Relaxed structures: Pmc21 ScAlN2(010) [wurtzite (10-10)] on P21/c TaON(100)

3 cells of ScAlN2(010) on 2 of TaON(100), with [001] along [001]; the film is strained by +4.9% and +1.0% in the plane and −2.8% along its normal. The learned potential PET-MAD placed the film on the substrate, for up to three pairs of terminations. DFT then relaxed up to 6 Å on each side of the interface, with the rest of the substrate held and the rest of the film rigid, and the same atoms of each slab alone.

The interface (24 Al, 80 N, 32 O, 24 Sc and 32 Ta atoms), relaxed in r2SCAN+rVV10:
192
Lattice="0 5.1739 0 -10.0627 0 0 0 0 56" pbc="T T F"
O -8.894 0.209 7.38
O -3.862 0.209 7.38
O -8.714 2.797 7.379
O -3.683 2.797 7.379
Ta -7.905 1.401 8.522
Ta -2.874 1.401 8.522
Ta -9.705 3.987 8.525
Ta -4.674 3.987 8.525
N -6.296 0.172 9.113
N -1.264 0.172 9.113
N -6.283 2.757 9.115
N -1.252 2.757 9.115
N -8.768 0.059 9.867
N -3.737 0.059 9.867
N -8.843 2.645 9.867
N -3.812 2.645 9.867
Ta -5.309 1.399 10.482
Ta -0.277 1.399 10.482
Ta -7.27 3.986 10.479
Ta -2.238 3.986 10.479
O -6.667 2.288 11.607
O -1.636 2.288 11.607
O -5.911 4.875 11.606
O -0.88 4.875 11.606
O -9.205 1.373 12.26
O -4.174 1.373 12.26
O -8.403 3.96 12.259
O -3.372 3.96 12.259
Ta -7.772 2.242 13.364
Ta -2.74 2.242 13.364
Ta -9.838 4.829 13.364
Ta -4.807 4.829 13.364
N -6.321 0.995 14.095
N -1.29 0.995 14.095
N -6.257 3.582 14.095
N -1.226 3.582 14.095
N -8.773 0.886 14.654
N -3.742 0.886 14.654
N -8.837 3.473 14.654
N -3.805 3.473 14.654
Ta -5.256 2.226 15.386
Ta -0.225 2.226 15.386
Ta -7.322 4.813 15.386
Ta -2.291 4.813 15.386
O -5.895 0.496 16.51
O -0.864 0.496 16.51
O -6.683 3.083 16.51
O -1.652 3.083 16.51
O -9.199 2.208 17.128
O -4.168 2.208 17.128
O -8.411 4.795 17.128
O -3.379 4.795 17.128
Ta -9.838 0.478 18.252
Ta -4.807 0.478 18.252
Ta -7.772 3.065 18.252
Ta -2.74 3.065 18.252
N -6.321 1.818 18.983
N -1.29 1.818 18.983
N -6.257 4.405 18.983
N -1.226 4.405 18.983
N -8.773 1.709 19.542
N -3.742 1.709 19.542
N -8.837 4.296 19.542
N -3.805 4.296 19.542
Ta -7.322 0.463 20.273
Ta -2.291 0.463 20.273
Ta -5.256 3.049 20.273
Ta -0.225 3.049 20.273
O -5.888 1.318 21.393
O -0.85 1.307 21.381
O -6.699 3.898 21.386
O -1.676 3.882 21.38
O -3.41 0.422 22.043
O -8.406 0.45 22.015
O -9.203 3.038 22.032
O -4.197 3.024 22.035
Ta -9.781 1.321 23.14
Ta -7.766 3.906 23.148
Ta -2.77 3.858 23.113
Ta -4.822 1.286 23.175
N -1.25 0.038 23.738
N -6.229 0.02 23.778
N -6.387 2.607 23.838
N -1.321 2.572 23.788
N -3.74 2.548 24.476
N -8.843 2.578 24.501
N -8.801 5.164 24.483
N -3.731 5.119 24.564
Ta -5.311 3.855 24.987
Ta -0.311 3.929 24.962
Ta -2.21 1.229 25.195
Ta -7.367 1.332 25.442
O -1.012 0.071 26.24
O -5.69 2.366 26.259
O -1.399 2.775 26.293
O -6.473 4.792 26.296
N -7.98 1.648 27.188
N -3.256 1.13 27.672
Sc -3.231 3.219 27.656
Sc -6.774 3.39 27.773
Sc -0.094 3.151 28.006
N -0.229 1.336 28.606
Al -4.655 0.542 28.706
N -4.973 3.92 28.728
Al -8.623 0.739 28.763
N -8.397 4.074 28.846
Al -1.819 0.602 28.852
N -1.847 3.895 28.929
N -5.101 1.368 30.273
N -8.324 1.418 30.512
Al -5.073 3.254 30.508
N -1.913 1.317 30.65
Al -8.406 3.3 30.583
Al -1.806 3.209 30.653
Sc -0.071 0.774 31.412
N -0.068 3.734 31.444
N -6.709 3.751 31.439
Sc -6.722 0.734 31.467
N -3.486 3.727 31.488
Sc -3.531 0.698 31.564
Sc -6.769 3.32 33.535
Sc -3.414 3.32 33.535
Sc -0.06 3.32 33.535
N -6.769 1.149 33.567
N -3.414 1.149 33.567
N -0.06 1.149 33.567
Al -8.446 0.669 34.45
Al -5.091 0.669 34.45
Al -1.737 0.669 34.45
N -8.446 3.954 34.569
N -5.092 3.954 34.569
N -1.737 3.954 34.569
N -8.445 1.368 36.195
N -5.091 1.368 36.195
N -1.737 1.368 36.195
Al -8.446 3.256 36.315
Al -5.092 3.256 36.315
Al -1.738 3.256 36.315
Sc -6.768 0.733 37.229
Sc -3.414 0.733 37.229
Sc -0.06 0.733 37.229
N -6.769 3.736 37.198
N -3.415 3.736 37.198
N -0.06 3.736 37.198
N -6.769 1.149 39.315
N -3.414 1.149 39.315
N -0.06 1.149 39.315
Sc -6.769 3.32 39.284
Sc -3.414 3.32 39.284
Sc -0.06 3.32 39.284
Al -8.446 0.669 40.198
Al -5.091 0.669 40.198
Al -1.737 0.669 40.198
N -8.446 3.954 40.318
N -5.092 3.954 40.318
N -1.737 3.954 40.318
N -8.445 1.368 41.944
N -5.091 1.368 41.944
N -1.737 1.368 41.944
Al -8.446 3.256 42.064
Al -5.092 3.256 42.064
Al -1.738 3.256 42.064
N -6.769 3.736 42.947
N -3.415 3.736 42.947
N -0.06 3.736 42.947
Sc -6.768 0.733 42.977
Sc -3.414 0.733 42.977
Sc -0.06 0.733 42.977
Sc -6.771 3.324 45.027
Sc -3.416 3.324 45.027
Sc -0.062 3.324 45.027
N -6.772 1.155 45.061
N -3.418 1.155 45.061
N -0.064 1.155 45.061
Al -8.45 0.674 45.911
Al -5.096 0.674 45.911
Al -1.741 0.674 45.911
N -8.45 3.97 46.026
N -5.095 3.97 46.026
N -1.741 3.97 46.026
N -8.45 1.385 47.685
N -5.096 1.385 47.685
N -1.741 1.385 47.685
Al -8.45 3.319 47.822
Al -5.096 3.319 47.822
Al -1.742 3.319 47.822
Sc -6.772 0.679 48.595
Sc -3.417 0.679 48.595
Sc -0.063 0.679 48.595
N -6.774 3.841 48.586
N -3.419 3.841 48.586
N -0.065 3.841 48.586

The strained slab of Pmc21 ScAlN2(010) [wurtzite (10-10)] alone (24 Al, 48 N and 24 Sc atoms), relaxed in r2SCAN+rVV10:
96
Lattice="0 5.1739 0 -10.0627 0 0 0 0 34.56" pbc="T T F"
Sc -6.809 3.207 6.907
Sc -3.455 3.207 6.907
Sc -0.101 3.207 6.907
N -6.809 1.193 6.951
N -3.455 1.193 6.95
N -0.101 1.193 6.95
Al -8.487 0.658 7.715
Al -5.132 0.658 7.715
Al -1.778 0.658 7.716
N -8.486 3.891 7.838
N -5.132 3.891 7.838
N -1.778 3.891 7.838
N -8.486 1.3 9.514
N -5.132 1.3 9.514
N -1.778 1.301 9.514
Al -8.486 3.182 9.617
Al -5.132 3.182 9.617
Al -1.778 3.183 9.617
Sc -6.809 0.667 10.512
Sc -3.455 0.667 10.512
Sc -0.101 0.667 10.512
N -6.809 3.675 10.477
N -3.455 3.675 10.477
N -0.101 3.675 10.477
N -6.807 1.081 12.591
N -3.452 1.081 12.591
N -0.098 1.081 12.591
Sc -6.807 3.252 12.56
Sc -3.453 3.252 12.56
Sc -0.098 3.252 12.56
Al -8.484 0.601 13.474
Al -5.13 0.601 13.474
Al -1.775 0.601 13.474
N -8.484 3.886 13.594
N -5.13 3.886 13.594
N -1.776 3.886 13.594
N -8.484 1.3 15.219
N -5.129 1.3 15.219
N -1.775 1.3 15.219
Al -8.484 3.188 15.339
Al -5.13 3.188 15.339
Al -1.776 3.188 15.339
N -6.807 3.668 16.222
N -3.453 3.668 16.222
N -0.099 3.668 16.222
Sc -6.806 0.665 16.253
Sc -3.452 0.665 16.253
Sc -0.098 0.665 16.253
N -6.807 1.081 18.34
N -3.452 1.081 18.34
N -0.098 1.081 18.34
Sc -6.807 3.252 18.308
Sc -3.453 3.252 18.308
Sc -0.098 3.252 18.308
Al -8.484 0.601 19.223
Al -5.13 0.601 19.223
Al -1.775 0.601 19.223
N -8.484 3.886 19.342
N -5.13 3.886 19.342
N -1.776 3.886 19.342
N -8.484 1.3 20.968
N -5.129 1.3 20.968
N -1.775 1.3 20.968
Al -8.484 3.188 21.088
Al -5.13 3.188 21.088
Al -1.776 3.188 21.088
Sc -6.806 0.665 22.002
Sc -3.452 0.665 22.002
Sc -0.098 0.665 22.002
N -6.807 3.668 21.971
N -3.453 3.668 21.971
N -0.099 3.668 21.971
N -6.811 1.087 24.086
N -3.456 1.087 24.086
N -0.102 1.087 24.086
Sc -6.809 3.256 24.051
Sc -3.455 3.256 24.051
Sc -0.1 3.256 24.051
Al -8.488 0.606 24.936
Al -5.134 0.606 24.936
Al -1.78 0.606 24.936
N -8.488 3.902 25.05
N -5.134 3.902 25.05
N -1.779 3.902 25.05
N -8.488 1.317 26.709
N -5.134 1.317 26.709
N -1.78 1.317 26.709
Al -8.489 3.251 26.846
Al -5.134 3.251 26.846
Al -1.78 3.251 26.846
Sc -6.81 0.611 27.619
Sc -3.456 0.611 27.619
Sc -0.101 0.611 27.619
N -6.812 3.773 27.61
N -3.458 3.773 27.61
N -0.103 3.773 27.61
